Relaxed crystal structures

Th2Fe3B6 (Cmmm), relaxed in r2SCAN:
{"group": "Cmmm", "cell": {"a": 7.728, "b": 9.023, "c": 3.653}, "sites": [["Th", "4i", 0, 0.2135, 0], ["Fe", "2c", 0.5, 0, 0.5], ["Fe", "4g", 0.2934, 0, 0], ["B", "4h", 0.1273, 0, 0.5], ["B", "8q", 0.2309, 0.3491, 0.5]]}

FeSiB (Cmcm), relaxed in r2SCAN:
{"group": "Cmcm", "cell": {"a": 3.222, "b": 12.135, "c": 3.062}, "sites": [["Fe", "4c", 0, 0.4025, 0.25], ["Si", "4c", 0, 0.2026, 0.25], ["B", "4c", 0, 0.0335, 0.25]]}
